Relaxed structures: Ni7In3

Films of Ni7In3 with (010) faces were cut to different thicknesses. Each has the bulk's composition, and bare surfaces. The in-plane lattice was held at the bulk's, and all atoms relaxed.

The (010) surface of Ni7In3 (C2/m), 3.8 Å film, relaxed in r2SCAN:
20
Lattice="13.1105 0.0309 0 -0.6509 5.235 0 0 0 14.9001" pbc="T T F"
In 6.555 0.015 6.079
In 3.602 2.241 6.069
In 8.858 3.025 6.069
Ni 6.23 2.633 6.475
Ni 9.334 0.427 6.675
Ni 3.125 4.839 6.675
Ni 11.679 1.193 6.926
Ni 1.135 1.456 6.917
Ni 11.325 3.81 6.917
Ni 0.781 4.072 6.926
Ni 5.095 1.177 7.984
Ni 7.661 1.47 7.974
Ni 4.798 3.795 7.974
Ni 7.365 4.089 7.984
Ni 10.006 2.237 8.225
Ni 2.453 3.029 8.225
Ni 0 0 8.425
In 2.628 0.392 8.831
In -0.325 2.617 8.821
In 9.832 4.874 8.831

The (010) surface of Ni7In3 (C2/m), 3.8 Å film, relaxed in PBEsol:
20
Lattice="13.0838 0 0 -0.6619 5.2164 0 0 0 14.9001" pbc="T T F"
In 6.542 0 6.092
In 3.596 2.207 6.095
In 8.826 3.009 6.095
Ni 6.211 2.608 6.493
Ni 9.296 0.417 6.674
Ni 3.126 4.799 6.674
Ni 11.652 1.153 6.905
Ni 1.113 1.466 6.899
Ni 11.309 3.751 6.899
Ni 0.77 4.063 6.905
Ni 5.098 1.143 8.001
Ni 7.643 1.455 7.995
Ni 4.779 3.762 7.995
Ni 7.324 4.074 8.001
Ni 9.998 2.191 8.226
Ni 2.424 3.026 8.226
Ni 0 0 8.407
In 2.615 0.401 8.805
In -0.331 2.608 8.808
In 9.807 4.815 8.805

The (010) surface of Ni7In3 (C2/m), 5.7 Å film, relaxed in r2SCAN:
30
Lattice="13.1105 0.0309 0 -0.6509 5.235 0 0 0 16.8001" pbc="T T F"
In 3.656 2.272 6.236
In 8.804 2.994 6.236
In 6.555 0.015 6.469
Ni 1.044 1.58 6.549
Ni 11.416 3.686 6.549
Ni 11.664 1.086 6.626
Ni 0.796 4.179 6.626
Ni 9.133 0.46 6.684
Ni 3.327 4.805 6.684
Ni 6.23 2.633 6.923
Ni 0 0 8.4
In 2.452 0.567 8.4
Ni 5.044 1.124 8.4
Ni 7.757 1.516 8.4
Ni 10.19 2.055 8.4
In -0.325 2.617 8.4
Ni 2.27 3.211 8.4
Ni 4.702 3.749 8.4
Ni 7.416 4.141 8.4
In 10.008 4.698 8.4
Ni 6.23 2.633 9.877
Ni 9.133 0.46 10.116
Ni 3.327 4.805 10.116
Ni 11.664 1.086 10.174
Ni 0.796 4.179 10.174
In 6.555 0.015 10.331
Ni 1.044 1.58 10.251
Ni 11.416 3.686 10.251
In 3.656 2.272 10.565
In 8.804 2.994 10.565

The (010) surface of Ni7In3 (C2/m), 5.7 Å film, relaxed in PBEsol:
30
Lattice="13.0838 0 0 -0.6619 5.2164 0 0 0 16.8001" pbc="T T F"
In 3.643 2.233 6.245
In 8.779 2.983 6.245
In 6.542 0 6.47
Ni 11.605 1.091 6.626
Ni 1.022 1.532 6.56
Ni 11.4 3.685 6.56
Ni 0.817 4.125 6.626
Ni 9.111 0.455 6.688
Ni 3.31 4.761 6.688
Ni 6.211 2.608 6.923
Ni 0 0 8.4
In 2.448 0.536 8.4
Ni 5.033 1.098 8.4
Ni 7.732 1.496 8.4
Ni 10.151 2.048 8.4
In -0.331 2.608 8.4
Ni 2.271 3.168 8.4
Ni 4.69 3.72 8.4
Ni 7.389 4.119 8.4
In 9.974 4.681 8.4
Ni 6.211 2.608 9.877
Ni 9.111 0.455 10.112
Ni 3.31 4.761 10.112
Ni 11.605 1.091 10.174
Ni 1.022 1.532 10.24
Ni 11.4 3.685 10.24
Ni 0.817 4.125 10.174
In 6.542 0 10.33
In 3.643 2.233 10.555
In 8.779 2.983 10.555

The (010) surface of Ni7In3 (C2/m), 7.6 Å film, relaxed in r2SCAN:
40
Lattice="13.1105 0.0309 0 -0.6509 5.235 0 0 0 18.7002" pbc="T T F"
In 3.618 2.207 6.201
In 8.842 3.059 6.201
In 6.555 0.015 6.348
Ni 9.139 0.512 6.63
Ni 3.321 4.754 6.63
Ni 11.698 1.163 6.681
Ni 1.023 1.534 6.68
Ni 6.23 2.633 6.737
Ni 11.437 3.732 6.68
Ni 0.761 4.103 6.681
Ni 5.083 1.137 8.269
Ni 7.713 1.542 8.3
Ni 10.192 2.15 8.346
Ni 2.267 3.116 8.346
Ni 4.747 3.724 8.3
Ni 7.376 4.129 8.269
In 2.488 0.41 8.444
In 9.972 4.856 8.444
Ni 0 0 8.503
In -0.325 2.617 8.588
In 6.555 0.015 10.113
Ni 6.23 2.633 10.198
In 3.742 2.223 10.257
In 8.718 3.043 10.257
Ni 9.148 0.514 10.355
Ni 11.627 1.122 10.4
Ni 1.147 1.496 10.431
Ni 11.313 3.77 10.431
Ni 0.832 4.144 10.4
Ni 3.312 4.752 10.355
Ni 0 0 11.963
Ni 5.207 1.099 12.02
Ni 7.642 1.501 12.019
Ni 4.817 3.765 12.019
Ni 7.252 4.167 12.02
Ni 10.202 2.152 12.07
Ni 2.258 3.114 12.07
In -0.325 2.617 12.353
In 2.612 0.426 12.499
In 9.848 4.84 12.499

The (010) surface of Ni7In3 (C2/m), 7.6 Å film, relaxed in PBEsol:
40
Lattice="13.0838 0 0 -0.6619 5.2164 0 0 0 18.7002" pbc="T T F"
In 3.609 2.184 6.219
In 8.813 3.033 6.219
In 6.542 0 6.361
Ni 9.122 0.493 6.645
Ni 3.3 4.724 6.645
Ni 11.659 1.136 6.684
Ni 1.015 1.517 6.689
Ni 11.407 3.699 6.689
Ni 0.763 4.081 6.684
Ni 6.211 2.608 6.752
Ni 5.072 1.114 8.281
Ni 7.693 1.517 8.309
Ni 4.729 3.7 8.309
Ni 7.35 4.102 8.281
In 2.48 0.404 8.449
Ni 10.166 2.119 8.353
Ni 2.256 3.098 8.353
In 9.942 4.813 8.449
Ni 0 0 8.506
In -0.331 2.608 8.582
In 6.542 0 10.118
Ni 6.211 2.608 10.194
Ni 9.128 0.489 10.347
In 3.731 2.204 10.251
In 8.691 3.012 10.251
Ni 3.293 4.727 10.347
Ni 11.602 1.092 10.391
Ni 1.139 1.494 10.419
Ni 11.283 3.722 10.419
Ni 0.82 4.125 10.391
Ni 0 0 11.948
Ni 5.196 1.091 12.011
Ni 7.636 1.472 12.016
Ni 4.786 3.744 12.016
Ni 7.225 4.126 12.011
Ni 10.172 2.116 12.055
Ni 2.249 3.101 12.055
In -0.331 2.608 12.339
In 2.602 0.424 12.481
In 9.82 4.792 12.481
